Relaxed structures: I-42m Cu2CdSnTe4(001) on P-4m2 CdZnTe2(001) [zincblende (100)]

1 cell of Cu2CdSnTe4(001) on 2 of CdZnTe2(001), with [100] along [110]; the film is strained by +0.8% and +0.8% in the plane and −1.1% along its normal. The learned potential PET-MAD placed the film on the substrate, for up to three pairs of terminations. DFT then relaxed up to 6 Å on each side of the interface, with the rest of the substrate held and the rest of the film rigid, and the same atoms of each slab alone.

The interface (12 Cd, 8 Cu, 4 Sn, 32 Te and 8 Zn atoms), relaxed in r2SCAN+rVV10:
64
Lattice="4.4305 4.4305 0 -4.4305 4.4305 0 0 0 60.48" pbc="T T F"
Zn 2.218 2.222 6.65
Te -2.206 4.206 6.651
Te 2.222 4.668 6.655
Cd -4.42 4.427 8.433
Cd 0.008 4.429 8.436
Te 0.008 2.212 10.177
Te -0.007 6.645 10.178
Zn -2.215 2.215 11.627
Zn 2.215 2.215 11.627
Te -2.215 4.431 13.09
Te 2.215 4.431 13.09
Cd 0 0 14.818
Cd 0 4.431 14.818
Te 0 2.215 16.545
Te 0 6.646 16.545
Zn -2.215 2.215 18.008
Zn 2.215 2.215 18.008
Te -2.215 4.431 19.471
Te 2.215 4.431 19.471
Cd 0 0 21.198
Cd 0 4.431 21.198
Te 0 2.215 22.926
Te 0 6.646 22.926
Zn -2.215 2.215 24.389
Zn 2.215 2.215 24.389
Te -2.2 4.431 25.844
Te 2.196 4.429 25.844
Cd -0.002 8.855 27.526
Cd -0.002 4.425 27.597
Te 0.046 2.177 29.287
Te -0.064 6.673 29.285
Zn 2.205 6.643 30.556
Cu 2.207 2.212 30.672
Te 2.215 4.385 32.06
Te -2.233 4.467 32.061
Sn -0.009 4.42 33.758
Cd -0.009 8.851 33.819
Te -0.012 2.241 35.521
Te -0.016 6.599 35.52
Cu 2.2 2.206 36.831
Cu 2.2 6.636 36.834
Te -2.244 4.425 38.146
Te 2.23 4.418 38.146
Cd -0.008 4.418 39.886
Sn -0.007 8.848 39.885
Te -0.016 2.18 41.623
Te -0.014 6.654 41.624
Cu 2.2 2.206 42.939
Cu 2.2 6.636 42.936
Te -2.201 4.418 44.251
Te 2.186 4.425 44.251
Sn -0.007 4.418 45.99
Cd -0.008 8.848 45.991
Te -0.014 2.224 47.729
Te -0.016 6.611 47.728
Cu 2.2 2.206 49.041
Cu 2.2 6.636 49.044
Te -2.24 4.415 50.348
Te 2.214 4.428 50.349
Cd -0.014 4.41 52.141
Sn -0.012 8.841 52.071
Te 0.199 2.128 53.834
Cu 2.207 6.628 53.823
Te -0.216 6.693 53.837

The strained slab of I-42m Cu2CdSnTe4(001) alone (4 Cd, 8 Cu, 4 Sn and 16 Te atoms), relaxed in r2SCAN+rVV10:
32
Lattice="4.4305 4.4305 0 -4.4305 4.4305 0 0 0 35.84" pbc="T T F"
Cu 2.206 2.206 7.022
Te -2.163 4.22 7.011
Te 2.141 4.621 7.011
Cd -0.011 8.846 8.721
Sn -0.011 4.415 8.788
Te -0.011 2.207 10.508
Te -0.024 6.624 10.507
Cu 2.197 2.2 11.813
Cu 2.196 6.631 11.817
Te -2.247 4.419 13.129
Te 2.227 4.412 13.129
Cd -0.011 4.412 14.868
Sn -0.01 8.843 14.867
Te -0.019 2.175 16.606
Te -0.017 6.649 16.606
Cu 2.196 2.2 17.922
Cu 2.197 6.631 17.918
Te -2.204 4.412 19.234
Te 2.183 4.419 19.234
Sn -0.01 4.412 20.973
Cd -0.011 8.843 20.973
Te -0.017 2.218 22.711
Te -0.019 6.605 22.711
Cu 2.197 2.2 24.023
Cu 2.196 6.631 24.027
Te -2.243 4.41 25.33
Te 2.211 4.423 25.331
Cd -0.018 4.405 27.123
Sn -0.015 8.836 27.053
Te 0.195 2.123 28.817
Cu 2.204 6.623 28.805
Te -0.219 6.687 28.819
